Relaxed structures: amorphous SiO2/HfO2 with an oxide layer of 50% Sc and 50% Tl

Each slab has the added oxide between SiO2 below and HfO2 above. Learned potentials melted, quenched and relaxed it. DFT then relaxed only its middle, for up to 12 steps.

A slab (Hf24O104Sc4Si24Tl4), relaxed in r2SCAN:
160
Lattice="10.5 0 0 0 10.5 0 0 0 29" pbc="T T F"
O 5.545 3.432 5.341
O 0.218 3.483 5.336
O 7.656 1.917 5.41
O 2.867 2.865 5.374
O 0.972 0.906 5.472
O 0.403 8.743 5.529
O 8.999 10.304 5.529
O 10.279 6.094 5.647
O 8.203 4.44 5.745
Si 1.363 2.436 5.863
Si 7.058 3.302 5.957
Si 9.795 4.607 6.096
O 2.228 7.192 6.059
Si 0.024 10.211 6.051
Si 4.264 2.882 6.22
Si 7.805 0.562 6.274
Si 0.621 7.326 6.27
O 6.435 10.212 6.27
O 4.045 9.175 6.519
O 4.459 1.349 6.749
Si 3.308 7.849 7.068
Si 5.028 10.358 7.052
O 4.31 6.599 7.358
O 1.403 2.57 7.484
O 6.815 3.069 7.528
O 4.238 3.925 7.478
O 10.083 4.404 7.708
O 0.079 10.281 7.688
O 8.265 0.832 7.819
O 2.075 5.135 7.889
O 0.199 7.421 7.854
Si 3.682 5.298 8.111
Si 1.043 3.939 8.284
O 2.537 8.238 8.457
O 6.584 5.435 8.631
O 5.268 10.115 8.632
Si 9.358 0.05 8.741
Si 6.88 3.858 8.948
O 8.207 9.324 9.034
Si 1.107 7.66 9.184
Si 6.599 9.41 9.452
O 4.213 5.663 9.609
O 6.05 7.858 9.642
O 8.336 3.863 9.706
O 1.086 3.684 9.828
Si 5.746 6.278 9.758
O 10.068 0.676 10.056
O 5.865 3.338 10.146
O 1.669 6.519 10.193
O 10.463 8.325 10.204
O 6.554 10.338 10.725
Tl 3.545 10.294 10.771
O 8.844 6.188 10.925
Si 8.655 4.593 11.114
O 6.207 5.682 11.207
Si 0.966 3.676 11.422
Si 9.646 7.547 11.458
Si 0.005 0.937 11.617
Si 5.905 4.113 11.628
O 1.138 2.117 11.802
O 9.964 4.055 11.839
Si 1.803 6.392 11.838
O 1.92 4.763 12.109
O 7.539 3.746 12.17
O 9.132 1.382 12.325
O 8.585 8.418 12.315
O 0.831 10.231 12.329
O 0.363 6.972 12.395
O 3.053 7.119 12.45
O 4.799 9.334 12.568
Sc 6.708 9.855 12.593
O 4.896 3.857 12.789
Si 8.063 2.239 13.218
O 6.8 1.261 13.359
Tl 3.947 1.756 13.559
Hf 4.153 8.008 13.914
O 5.319 6.413 13.998
Si 1.021 9.902 13.956
O 2.113 8.752 14.369
O 6.63 8.92 14.427
O 8.69 2.9 14.487
O 10.042 9.637 14.453
Sc 8.606 8.404 14.573
O 1.634 0.592 14.932
Sc 4.587 5.161 15.275
Tl 0.588 3.073 15.367
Tl 7.462 4.86 15.37
O 9.186 6.804 15.52
O 4.288 9.652 15.457
O 3.934 3.236 15.654
O 3.661 6.841 15.904
Hf 6.202 9.978 16.088
O 8.198 9.865 16.204
Hf 2.492 9.727 16.309
O 5.813 1.266 17.156
O 0.519 5.18 17.245
O 0.704 8.72 17.157
O 5.961 8.451 17.337
O 0.016 1.304 17.379
O 5.174 5.081 17.367
Hf 9.646 6.613 17.433
O 2.832 0.978 17.517
Hf 4.131 2.551 17.459
Hf 9.631 10.028 17.601
Hf 4.319 7.064 17.784
O 8.014 5.663 17.871
O 3.222 8.795 17.994
O 8.794 8.223 18.377
O 2.584 3.299 18.501
O 7.757 3.166 18.786
O 8.102 0.019 18.88
Hf 1.258 1.611 18.864
Hf 6.597 4.783 18.877
O 2.817 6.404 18.905
Hf 6.782 1.505 19.01
Hf 1.416 4.908 18.954
Sc 1.582 8.251 19.047
Hf 6.964 8.678 19.089
O 5.25 3.044 19.299
O 0.239 6.671 19.413
O 5.753 6.803 19.406
O 0.503 10.186 19.404
O 0.259 3.227 19.511
O 5.641 10.186 19.526
O 1.448 1.445 21.099
O 6.697 1.444 21.098
O 1.449 4.946 21.101
O 6.699 4.946 21.1
O 1.449 8.444 21.099
O 6.699 8.444 21.1
O 4.17 1.443 21.294
O 9.421 1.442 21.293
O 4.17 4.941 21.295
O 9.421 4.941 21.295
O 4.171 8.44 21.295
O 9.42 8.442 21.295
Hf 0.036 3.191 21.583
Hf 5.284 3.191 21.583
Hf 0.035 6.693 21.583
Hf 5.285 6.691 21.584
Hf 0.034 10.192 21.582
Hf 5.284 10.192 21.582
Hf 2.698 1.44 22.683
Hf 7.947 1.44 22.683
Hf 2.698 4.94 22.686
Hf 7.949 4.94 22.685
Hf 2.699 8.439 22.685
Hf 7.948 8.44 22.683
O 1.402 3.194 23.057
O 3.844 3.19 23.109
O 6.653 3.194 23.055
O 9.094 3.19 23.108
O 1.402 6.695 23.059
O 3.843 6.688 23.108
O 6.652 6.694 23.058
O 9.093 6.689 23.107
O 1.403 10.194 23.056
O 3.844 10.19 23.105
O 6.652 10.195 23.056
O 9.094 10.19 23.106

A slab (Hf24O104Sc4Si24Tl4), relaxed in r2SCAN:
160
Lattice="10.5 0 0 0 10.5 0 0 0 29" pbc="T T F"
O 1.528 5.65 5.359
O 10.086 7.745 5.458
O 7.409 8.107 5.546
O 4.692 8.739 5.499
O 2.846 0.21 5.607
O 0.362 1.265 5.634
O 2.357 2.89 5.56
O 3.949 4.829 5.983
Si 0.961 7.053 6.04
O 2.122 8.178 5.978
O 8.904 10.155 6.027
Si 1.901 1.433 6.122
Si 2.369 4.428 6.113
Si 8.849 8.543 6.179
Si 3.306 9.261 6.206
O 8.444 2.309 6.259
O 6.804 4.389 6.272
Si 5.981 8.136 6.31
Si 9.491 1.085 6.479
Si 5.364 5.053 6.753
O 5.612 6.641 6.793
Si 8.04 3.655 7.082
O 9.398 4.539 7.334
O 1.598 4.3 7.569
O 0.579 6.617 7.557
O 6.166 9.104 7.617
O 1.927 1.31 7.755
O 8.875 8.168 7.753
O 3.611 9.394 7.805
O 9.86 1.13 8.066
Si 0.256 5.11 8.072
O 5.057 4.369 8.184
O 7.438 3.297 8.56
Si 4.966 9.235 8.696
Si 0.757 1.27 8.871
Si 6.201 4.13 9.356
Si 8.989 7.914 9.357
O 5.038 7.789 9.478
O 0.3 2.626 9.579
O 0.71 5.002 9.647
O 6.581 5.677 9.792
O 9.278 6.39 9.787
O 1.187 0.241 9.947
O 4.747 10.254 9.931
O 10.203 8.768 10.011
O 7.527 8.209 10.051
Tl 2.848 6.184 10.296
Si 6.293 7.172 10.329
O 5.892 3.287 10.656
Si 0.746 3.637 10.766
Tl 8.241 1.897 10.899
O 2.477 3.653 10.883
Si 0.853 9.5 10.893
O 2.443 9.023 11.063
Si 3.752 10.053 11.237
Si 9.681 5.926 11.357
O 9.918 4.309 11.515
O 3.274 1.043 11.561
O 5.783 7.146 11.894
O 0.888 2.383 12.025
Si 2.497 2.388 11.957
O 0.425 6.79 11.961
O 8.293 6.176 12.159
O 0.299 10.018 12.299
O 4.626 9.428 12.451
Tl 5.731 4.272 12.793
Si 4.86 7.927 13.057
O 8.543 9.047 13.223
O 3.205 2.832 13.349
O 3.473 7.196 13.338
Si 9.918 9.753 13.647
Sc 1.481 6.884 13.72
Sc 7.944 7.274 13.678
O 1.66 4.94 13.869
O 5.911 7.898 14.33
O 9.685 0.626 14.508
Si 2.288 3.617 14.454
O 0.336 8.713 14.514
O 9.597 6.337 14.711
O 1.277 2.582 15.214
O 9.061 3.754 15.636
O 7.307 5.919 15.616
O 3.346 3.921 15.672
Si 8.854 5.345 15.805
O 1.647 6.976 15.839
Hf 9.923 1.94 15.922
O 8.44 8.639 16.215
Hf 10.306 7.754 16.263
Tl 6.037 3.405 16.417
Hf 6.397 7.691 16.383
Sc 2.9 5.703 16.705
O 6.212 9.66 16.93
Sc 2.445 2.602 17.102
O 4.822 6.801 17.127
O 3.248 9.828 17.053
O 9.376 6.038 17.209
O 0.78 1.371 17.346
O 8.491 1.193 17.381
O 1.409 4.379 17.432
O 0.2 8.941 17.838
O 4.2 1.749 18.048
Hf 8.152 9.725 18.041
O 4.252 4.517 18.09
Hf 4.853 10.306 18.203
O 7.819 3.988 18.342
O 7.39 7.667 18.325
Hf 2.206 8.851 18.326
O 2.434 6.867 18.389
Hf 7.969 5.821 19.045
O 4.269 8.588 19.149
Hf 4.324 6.527 19.215
O 6.706 0.154 19.255
Hf 0.663 1.134 19.34
Hf 7.93 2.153 19.315
O 2.134 2.655 19.286
Hf 0.894 4.392 19.311
O 9.979 2.821 19.498
Hf 4.244 3.198 19.561
O 9.404 0.141 19.693
O 2.25 10.353 19.715
O 6.108 2.734 19.817
O 6.059 5.6 19.837
O 9.742 5.47 19.862
O 2.796 5.029 19.966
O 0.857 1.432 21.472
O 4.358 1.431 21.474
O 7.86 1.433 21.473
O 0.86 6.68 21.472
O 4.359 6.681 21.469
O 7.858 6.683 21.471
O 0.863 4.155 21.668
O 4.361 4.154 21.669
O 7.86 4.156 21.667
O 0.865 9.406 21.67
O 4.361 9.404 21.669
O 7.861 9.406 21.668
Hf 2.613 0.019 21.959
Hf 6.111 0.02 21.958
Hf 9.612 0.019 21.956
Hf 2.611 5.269 21.956
Hf 6.111 5.27 21.955
Hf 9.611 5.269 21.954
Hf 0.861 2.683 23.057
Hf 4.361 2.684 23.058
Hf 7.861 2.684 23.057
Hf 0.862 7.933 23.056
Hf 4.361 7.932 23.056
Hf 7.86 7.934 23.056
O 2.609 1.391 23.428
O 6.111 1.391 23.428
O 9.611 1.387 23.429
O 2.613 6.641 23.426
O 6.109 6.64 23.426
O 9.61 6.638 23.426
O 2.611 3.832 23.486
O 6.111 3.832 23.483
O 9.611 3.829 23.479
O 2.611 9.081 23.488
O 6.111 9.081 23.484
O 9.611 9.078 23.479

A slab (Hf24O104Sc4Si24Tl4), relaxed in r2SCAN:
160
Lattice="10.5 0 0 0 10.5 0 0 0 29" pbc="T T F"
O 2.196 9.582 5.254
O 3.457 1.497 5.393
O 4.907 9.695 5.412
O 2.229 6.995 5.539
O 3.56 4.339 5.636
O 10.252 8.343 5.769
Si 3.481 10.419 5.824
Si 1.383 8.343 5.973
O 7.583 8.795 6.024
Si 3.714 2.834 6.323
Si 2.72 5.62 6.303
O 10.402 2.577 6.534
Si 6.082 9.27 6.489
O 9.355 0.16 6.609
O 1.267 4.969 6.623
Si 9.071 9.065 6.68
O 5.261 2.635 6.843
O 6.335 0.138 7.304
Si 0.986 3.529 7.298
Si 9.438 1.567 7.39
O 2.467 2.821 7.42
O 5.471 8.047 7.353
O 7.912 2.169 7.543
O 3.667 6.087 7.549
O 3.37 10.364 7.465
O 1.453 8.596 7.579
Si 6.341 1.71 7.66
O 9.073 8.654 8.269
Si 4.519 7.212 8.362
Si 2.511 9.425 8.482
O 0.241 3.894 8.671
O 10.253 1.353 8.784
O 9.43 6.233 9.009
O 3.45 8.221 9.073
O 5.871 1.616 9.247
O 5.561 6.899 9.59
Si 9.285 7.779 9.555
O 1.76 10.377 9.552
Si 9.992 4.848 9.768
Si 0.162 0.056 9.883
O 6.126 9.529 10.11
O 10.29 8.941 10.206
O 8.563 4.245 10.298
Si 6.112 0.619 10.524
O 7.992 7.723 10.519
Si 6.388 7.973 10.546
Tl 2.699 2.678 10.595
O 0.534 4.978 10.966
O 7.579 1.016 11.111
O 10.229 0.791 11.258
O 4.898 0.788 11.603
Si 8.178 4.211 11.897
Si 8.883 1.334 12.007
Tl 4.484 5.065 12.143
O 6.01 7.675 12.066
O 6.677 3.925 12.262
O 9.183 2.909 12.369
O 2.545 10.285 12.487
O 8.885 5.452 12.692
Si 4.076 0.228 12.931
O 2.349 3.307 12.855
Sc 0.694 4.3 12.929
O 0.226 8.854 13.082
O 8.625 0.619 13.44
Hf 9.837 7.079 13.437
O 4.738 9.38 13.509
O 0.924 6.134 13.6
Si 5.729 8.11 13.62
Si 1.407 9.84 13.564
O 0.642 0.724 14.071
O 4.005 1.289 14.11
O 4.946 6.82 14.203
O 7.009 8.526 14.472
Si 9.653 0.79 14.692
Tl 6.487 2.82 14.682
Sc 2.897 2.864 14.833
O 4.423 4.341 14.784
O 2.043 9.186 14.927
O 0.952 3.664 14.992
O 9.476 7.348 15.333
Si 5.074 5.696 15.421
O 9.323 2.169 15.477
O 6.67 5.571 15.767
O 9.35 10.098 15.759
Si 10.268 3.448 16.034
O 9.349 4.724 16.2
Hf 0.365 8.727 16.206
Sc 7.179 9.625 16.183
O 2.333 1.54 16.278
O 5.519 0.224 16.375
Sc 3.424 10.278 16.351
O 4.303 6.236 16.691
Hf 8.219 6.304 16.772
O 1.421 9.861 17.411
O 0.138 2.797 17.501
O 7.271 8.108 17.456
O 4.377 3.036 17.618
O 3.851 8.682 17.738
O 7.178 2.859 17.813
O 10.431 7.773 17.794
O 7.629 0.207 18.03
Hf 5.604 1.461 18.09
O 3.649 0.712 18.211
Hf 8.922 1.812 18.242
Hf 1.657 1.37 18.296
O 8.097 5.592 18.573
Hf 4.129 6.786 18.552
O 10.228 0.486 18.85
O 2.773 5.431 18.876
Hf 3.817 3.818 19.333
Tl 0.323 5.204 19.288
O 5.388 5.278 19.255
Hf 7.08 4.156 19.448
Hf 0.467 9.092 19.391
Hf 7.151 9.064 19.352
Hf 3.729 9.652 19.532
O 5.645 10.493 19.558
O 2.137 2.724 19.73
O 2.207 7.99 19.834
O 5.441 7.957 19.832
O 1.947 0.034 19.869
O 5.56 2.692 19.922
O 8.779 2.807 19.879
O 9.005 8.419 19.903
O 0.279 9.212 21.537
O 3.775 9.211 21.537
O 7.277 9.212 21.539
O 0.279 3.964 21.555
O 3.778 3.963 21.557
O 7.28 3.964 21.556
O 0.28 1.441 21.746
O 3.783 1.438 21.746
O 7.282 1.44 21.747
O 0.279 6.686 21.738
O 3.78 6.686 21.74
O 7.279 6.685 21.739
Hf 2.032 2.555 22.042
Hf 5.531 2.555 22.043
Hf 9.03 2.556 22.042
Hf 2.03 7.803 22.022
Hf 5.53 7.803 22.022
Hf 9.03 7.801 22.022
Hf 0.279 5.222 23.135
Hf 3.779 5.223 23.136
Hf 7.279 5.222 23.136
Hf 0.281 10.466 23.125
Hf 3.781 10.464 23.125
Hf 7.282 10.466 23.126
O 2.028 3.93 23.511
O 5.529 3.931 23.51
O 9.028 3.93 23.511
O 2.031 9.177 23.49
O 5.528 9.177 23.489
O 9.033 9.175 23.49
O 2.031 1.116 23.561
O 5.533 1.115 23.564
O 9.031 1.115 23.564
O 2.029 6.372 23.555
O 5.529 6.373 23.557
O 9.029 6.372 23.557

A slab (Hf24O104Sc4Si24Tl4), relaxed in r2SCAN:
160
Lattice="10.5 0 0 0 10.5 0 0 0 29" pbc="T T F"
O 2.8 1.732 5.171
O 3.78 4.45 5.264
O 2.109 9.531 5.403
O 5.702 6.305 5.519
O 2.849 6.98 5.596
Si 4.111 5.93 5.915
Si 3.501 2.99 5.953
O 8.087 7.658 5.989
Si 2.239 0.499 6.101
Si 1.842 8.138 6.245
O 0.204 7.961 6.301
O 4.866 2.257 6.443
O 8.111 5.045 6.392
Si 7.133 6.383 6.391
O 0.777 1.049 6.528
O 9.102 10.183 6.506
O 8.94 2.442 6.816
Si 9.228 8.556 6.759
Si 9.775 1.052 7.116
O 2.535 3.349 7.218
O 3.264 0.193 7.383
Si 8.142 3.76 7.417
O 4.159 5.885 7.539
O 6.579 3.515 7.695
O 2.259 8.384 7.814
Si 5.511 2.351 7.918
O 6.653 6.576 7.933
O 4.837 8.443 7.947
O 8.918 8.432 8.349
Si 3.508 9.333 8.277
Si 5.133 6.892 8.382
O 6.283 1.079 8.563
O 9.939 0.973 8.736
Si 2.794 3.078 8.787
O 8.663 4.085 8.928
O 4.367 2.756 8.986
O 1.816 1.895 9.299
O 2.519 4.342 9.771
Tl 0.675 6.489 9.764
Si 8.293 8.826 9.761
O 3.423 9.583 9.839
O 4.801 6.601 9.926
O 8.227 10.412 9.947
Si 6.998 0.943 10.037
Si 0.371 1.484 9.979
O 6.375 4.553 10.231
O 6.766 8.394 10.163
Si 7.857 3.896 10.347
O 7.528 2.341 10.591
O 0.529 0.123 10.867
O 10.272 2.659 10.867
O 9.249 8.143 10.878
Si 5.421 5.581 11.029
O 6.035 0.247 11.122
Si 2.626 4.426 11.421
Si 6.236 9.178 11.528
Si 3.459 9.636 11.458
O 8.556 4.665 11.64
O 4.147 4.891 11.758
O 3.523 0.687 11.863
O 1.375 5.313 11.888
O 4.743 8.762 11.98
O 2.28 2.994 12.142
O 6.428 6.293 12.08
O 2.099 9.006 12.094
Si 0.858 10.062 12.35
Si 8.915 8.333 12.488
Sc 0.058 3.784 12.566
O 7.439 9.032 12.612
Si 7.755 5.64 12.822
Si 2.763 1.629 12.956
O 10.106 9.276 13.032
O 8.836 6.844 13.081
O 1.374 0.792 13.272
O 3.698 1.995 14.148
O 7.373 4.79 14.054
O 10.416 3.414 14.355
Tl 3.744 6.06 14.803
Tl 6.883 1.955 15.024
O 5.395 3.885 15.822
O 2.401 4.286 15.811
Tl 3.79 9.608 15.841
Sc 6.904 5.283 16.039
Hf 3.755 2.78 16.062
Sc 0.684 3.435 16.224
O 8.719 6.038 16.326
O 5.088 1.103 16.38
O 1.874 1.75 16.392
O 5.594 6.693 16.445
O 10.418 2.437 17.986
O 0.325 4.968 18.022
O 3.712 2.444 18.113
O 7.147 2.435 18.072
O 0.252 7.543 18.135
O 3.428 7.626 18.104
O 7.029 5.29 18.204
Hf 9.125 6.255 18.181
O 0.099 10.393 18.209
O 3.476 10.373 18.163
O 7.109 10.376 18.185
O 3.526 5.108 18.254
Hf 1.75 1.142 18.351
Hf 5.467 1.189 18.403
Hf 5.136 6.353 18.359
Sc 8.818 1.187 18.58
Hf 1.865 6.413 18.655
O 8.585 7.903 19.298
O 5.488 7.932 19.537
Hf 0.068 9.012 19.633
Hf 0.058 3.693 19.692
Hf 3.633 3.718 19.736
Hf 7.111 3.782 19.661
Hf 3.547 9.043 19.666
Hf 7.102 9.156 19.74
O 1.816 2.59 19.793
O 5.403 2.628 19.926
O 8.828 2.606 20.014
O 8.951 5.14 20.019
O 5.31 5.144 20.146
O 1.837 7.852 20.062
O 1.827 10.353 20.13
O 5.285 10.405 20.127
O 1.805 5.107 20.204
O 8.867 10.328 20.195
O 0.089 3.975 21.819
O 3.59 3.974 21.815
O 7.09 3.973 21.817
O 0.089 9.224 21.815
O 3.59 9.222 21.816
O 7.089 9.223 21.817
O 3.59 1.25 22.012
O 0.09 1.251 22.013
O 7.09 1.25 22.014
O 0.091 6.502 22.01
O 3.59 6.5 22.014
O 7.091 6.5 22.013
Hf 1.839 0.138 22.298
Hf 5.34 0.137 22.3
Hf 8.839 0.139 22.3
Hf 1.839 5.388 22.301
Hf 5.34 5.388 22.301
Hf 8.84 5.387 22.301
Hf 0.09 2.724 23.401
Hf 3.59 2.724 23.399
Hf 7.09 2.725 23.401
Hf 0.09 7.973 23.399
Hf 3.59 7.974 23.401
Hf 7.091 7.972 23.4
O 1.839 1.577 23.824
O 5.34 1.577 23.825
O 8.84 1.579 23.826
O 1.843 4.018 23.773
O 5.336 4.018 23.774
O 8.837 4.02 23.775
O 1.839 6.827 23.826
O 5.341 6.827 23.825
O 8.842 6.827 23.826
O 1.838 9.268 23.771
O 5.339 9.268 23.774
O 8.839 9.268 23.773

A slab (Hf24O104Sc4Si24Tl4), relaxed in r2SCAN:
160
Lattice="10.5 0 0 0 10.5 0 0 0 29" pbc="T T F"
O 2.996 5.014 5.154
O 5.246 6.572 5.494
O 5.366 3.873 5.554
Si 4.455 5.193 5.856
O 0.257 4.085 6.118
O 7.318 8.254 6.089
Si 1.819 4.564 6.221
O 7.016 1.911 6.293
O 10.146 8.079 6.443
Si 5.887 7.631 6.579
O 3.101 0.407 6.675
O 2.465 3.141 6.742
Si 5.922 2.995 6.814
O 4.772 8.794 6.832
O 1.563 6.036 6.885
Si 8.675 8.676 6.927
O 8.685 10.321 6.975
Si 8.118 1.306 7.327
Si 0.922 7.451 7.323
O 2.119 8.527 7.261
Si 3.167 1.871 7.423
O 9.255 2.443 7.438
Si 3.418 9.474 7.408
O 4.248 5.209 7.514
O 4.739 2.2 7.571
Si 10.026 3.853 7.571
O 6.521 4.073 7.905
O 9.201 5.213 7.972
O 6.17 6.789 7.952
Si 5.619 5.339 8.425
O 8.483 7.932 8.352
O 7.323 1.287 8.742
O 0.644 3.569 8.725
O 0.328 7.123 8.817
O 2.486 1.594 8.878
Si 9.276 6.598 8.871
O 3.622 9.763 9.01
O 9.556 0.814 9.782
Si 2.874 0.373 9.914
O 5.4 5.297 9.968
Si 7.97 0.95 10.151
Si 0.688 3.512 10.399
O 8.699 6.407 10.356
O 1.484 10.165 10.408
Si 0.239 0.58 10.855
O 7.529 2.221 11.009
O 1.867 4.459 11.023
O 7.59 10.127 11.006
O 0.933 2.031 11.06
O 9.765 3.936 11.083
O 3.773 0.829 11.186
Si 5.531 5.486 11.541
O 6.56 6.676 11.911
Si 8.193 6.73 11.856
O 4.027 5.642 12.069
O 9.976 10.41 12.127
O 6.128 4.142 12.152
Si 2.838 4.541 12.337
Si 6.86 2.734 12.361
O 8.62 8.185 12.416
Si 8.441 9.802 12.374
Si 4.065 1.537 12.63
O 3.466 3.053 12.577
Si 9.421 4.069 12.694
O 8.883 5.622 12.82
O 5.693 1.726 12.857
O 8.161 3.133 13.265
O 0.161 3.579 13.556
O 7.852 0.04 13.656
O 2.301 5.077 13.753
O 3.488 0.703 13.884
Tl 0.092 0.893 14.628
Tl 10.384 7.588 14.78
Tl 4.808 4.184 15.031
Hf 1.204 4.274 15.268
O 8.307 8.535 15.443
Sc 7.1 0.339 15.516
O 9.913 5.31 15.468
Tl 3.354 7.429 15.462
O 5.38 1.554 15.829
O 2.628 2.705 15.801
Hf 3.418 0.952 15.907
O 6.356 6.457 16.059
O 7.718 2.249 16.154
Si 7.063 7.921 16.202
O 5.982 9.187 16.184
O 0.04 2.821 16.28
Sc 8.8 3.958 16.267
O 1.91 10.115 16.516
O 1.834 5.684 16.559
Hf 6.284 2.403 17.599
O 7.289 4.302 17.683
O 7.094 0.503 17.847
O 7.406 7.777 17.848
O 4.394 0.594 17.882
O 9.788 0.617 17.95
O 4.816 4.196 17.935
O 4.725 7.594 18.048
O 9.77 4.283 18.118
Hf 6.046 5.945 18.133
O 10.364 7.777 18.066
Hf 0.747 9.667 18.14
Hf 0.406 2.455 18.247
Sc 0.756 5.799 18.27
Sc 5.937 9.419 18.338
O 1.825 3.756 18.692
O 1.657 1.028 18.895
O 2.304 9.15 19.282
O 2.324 6.106 19.445
Hf 8.452 0.615 19.517
O 7.334 2.444 19.457
Hf 3.532 4.254 19.517
Hf 8.793 7.733 19.508
Hf 3.428 0.57 19.598
Hf 8.449 4.23 19.609
O 7.431 6.007 19.626
Hf 3.534 7.633 19.634
O 7.459 9.37 19.782
O 4.323 2.411 20.018
O 9.846 2.447 20.009
O 4.811 5.883 20.021
O 9.986 9.496 20.008
O 9.931 5.963 20.051
O 4.721 9.463 20.062
O 3.508 0.702 21.699
O 8.759 0.702 21.688
O 3.509 4.18 21.697
O 8.76 4.179 21.689
O 3.522 7.69 21.694
O 8.773 7.69 21.684
O 0.789 0.692 21.895
O 6.037 0.692 21.894
O 0.79 4.185 21.895
O 6.038 4.186 21.894
O 0.8 7.689 21.885
O 6.048 7.69 21.882
Hf 4.921 2.439 22.185
Hf 10.173 2.438 22.178
Hf 4.933 5.938 22.176
Hf 10.186 5.937 22.172
Hf 4.933 9.44 22.178
Hf 10.185 9.439 22.17
Hf 2.263 0.69 23.286
Hf 7.516 0.691 23.277
Hf 2.265 4.185 23.285
Hf 7.516 4.185 23.278
Hf 2.271 7.687 23.279
Hf 7.523 7.688 23.27
O 3.567 5.938 23.649
O 8.818 5.937 23.64
O 3.567 9.441 23.65
O 8.818 9.442 23.639
O 1.115 2.438 23.708
O 3.559 2.441 23.666
O 6.368 2.44 23.706
O 8.81 2.44 23.657
O 1.126 5.942 23.702
O 6.378 5.943 23.698
O 1.125 9.435 23.701
O 6.379 9.437 23.7

A slab (Hf24O104Sc4Si24Tl4), relaxed in r2SCAN:
160
Lattice="10.5 0 0 0 10.5 0 0 0 29" pbc="T T F"
O 10.183 8.895 5.308
O 0.717 1.18 5.531
O 9.416 6.224 5.579
O 10.373 3.712 5.657
O 7.665 4.291 5.928
O 4.187 0.811 6.026
Si 0.645 10.102 6.003
O 5.076 3.48 6.071
Si 9.2 7.764 6.074
O 7.568 8.087 6.127
O 2.51 2.918 6.207
Si 9.216 4.729 6.232
O 2.205 9.547 6.159
Si 0.905 2.618 6.333
O 4.89 8.663 6.481
Si 3.995 2.358 6.599
O 5.842 6.102 6.638
Si 6.223 4.49 6.676
Si 3.746 9.859 6.699
Si 6.169 7.696 6.936
O 10.27 10.38 7.336
O 9.73 7.758 7.608
O 9.373 4.705 7.863
O 0.59 2.769 7.953
O 4.166 2.169 8.22
O 6.368 3.982 8.204
Si 9.988 9.17 8.35
O 3.679 10.112 8.319
O 6.127 0.39 8.501
O 6.428 7.874 8.56
Si 10.389 3.931 8.875
Si 4.596 0.791 8.982
O 0.977 9.071 8.97
O 8.571 9.499 9.027
Si 6.949 9.494 9.204
O 0.984 4.727 9.697
Si 6.097 4.233 9.761
O 9.503 3.124 9.972
O 5.319 5.619 10.016
O 1.867 6.861 10.272
Si 1.028 8.227 10.378
O 5.332 3.029 10.467
O 4.255 0.803 10.558
O 7.407 4.407 10.665
O 9.942 7.94 10.727
O 7.507 7.045 10.794
O 4.771 7.988 10.836
O 6.844 9.735 10.848
Si 5.915 6.784 10.946
Tl 10.261 0.735 11.105
Si 8.865 4.034 11.146
Si 1.267 5.564 11.126
O 9.695 5.475 11.243
Si 4.822 1.97 11.552
Si 8.933 6.982 11.609
O 1.591 9.028 11.692
O 2.13 4.505 11.978
O 1.19 2.051 12.247
O 6.074 1.287 12.359
Si 6.505 10.221 12.376
O 8.928 3.296 12.52
O 0.995 6.582 12.542
Si 4.623 8.004 12.474
O 3.793 2.589 12.592
O 5.632 6.694 12.609
Si 2.218 3.109 12.855
Si 1.685 7.994 12.982
O 5.225 9.407 12.987
O 8.74 7.104 13.163
O 3.262 7.758 13.248
O 7.641 9.977 13.545
Sc 9.342 2.238 14.149
O 0.992 8.504 14.312
O 2.034 3.348 14.477
O 0.259 1.156 14.825
Tl 10.301 6.093 14.831
O 7.632 1.567 15.011
Tl 6.879 6.926 15.042
Tl 4.437 1.134 15.078
Si 7.633 10.406 15.207
O 9.319 3.523 15.648
Sc 0.608 9.902 15.645
O 9.018 9.967 15.964
Sc 1.277 2.368 16.09
O 6.303 10.069 16.063
O 2.28 0.451 16.23
O 6.263 4.484 16.2
Hf 7.576 3.07 16.42
O 1.135 3.734 17.666
O 0.689 9.24 17.701
O 0.456 1.293 17.831
O 7.645 1.447 17.81
O 4.198 9.194 17.898
O 4.295 1.197 17.974
O 4.157 3.914 17.969
O 0.758 6.326 18.04
O 4.2 6.402 17.978
O 7.709 6.465 17.968
O 7.835 3.999 18.143
O 7.701 9.297 18.135
Hf 5.908 5.134 18.209
Hf 5.932 10.3 18.214
Hf 2.571 10.376 18.19
Hf 9.415 10.336 18.267
Hf 2.521 5.098 18.402
Sc 9.476 5.258 18.411
Hf 0.758 2.533 19.45
Hf 4.25 2.533 19.493
Hf 0.724 7.76 19.471
Hf 4.216 7.772 19.476
Hf 7.692 7.772 19.503
Hf 7.769 2.538 19.589
O 2.419 8.879 19.634
O 5.975 3.653 19.68
O 9.627 3.659 19.706
O 5.902 8.895 19.722
O 9.561 8.905 19.682
O 2.422 1.116 19.843
O 6.045 1.103 19.91
O 9.384 1.095 19.921
O 2.467 3.675 19.854
O 5.957 6.382 19.932
O 2.489 6.379 19.987
O 9.45 6.423 19.99
O 0.721 2.261 21.623
O 4.215 2.259 21.622
O 7.715 2.257 21.622
O 0.726 7.511 21.621
O 4.214 7.509 21.62
O 7.718 7.505 21.618
O 0.715 4.982 21.815
O 4.212 4.981 21.818
O 7.714 4.979 21.815
O 0.717 10.232 21.82
O 4.216 10.232 21.821
O 7.715 10.229 21.816
Hf 2.466 0.847 22.108
Hf 5.965 0.845 22.107
Hf 9.465 0.844 22.107
Hf 2.464 6.098 22.104
Hf 5.963 6.094 22.1
Hf 9.464 6.094 22.102
Hf 0.715 3.511 23.207
Hf 4.211 3.509 23.207
Hf 7.712 3.507 23.207
Hf 0.718 8.76 23.209
Hf 4.216 8.758 23.207
Hf 7.715 8.755 23.205
O 2.465 2.217 23.58
O 5.963 2.212 23.58
O 9.461 2.212 23.578
O 2.461 4.659 23.634
O 5.963 4.653 23.628
O 9.463 4.655 23.629
O 2.465 7.465 23.581
O 5.966 7.46 23.574
O 9.466 7.462 23.574
O 2.467 9.907 23.637
O 5.967 9.902 23.632
O 9.464 9.904 23.633
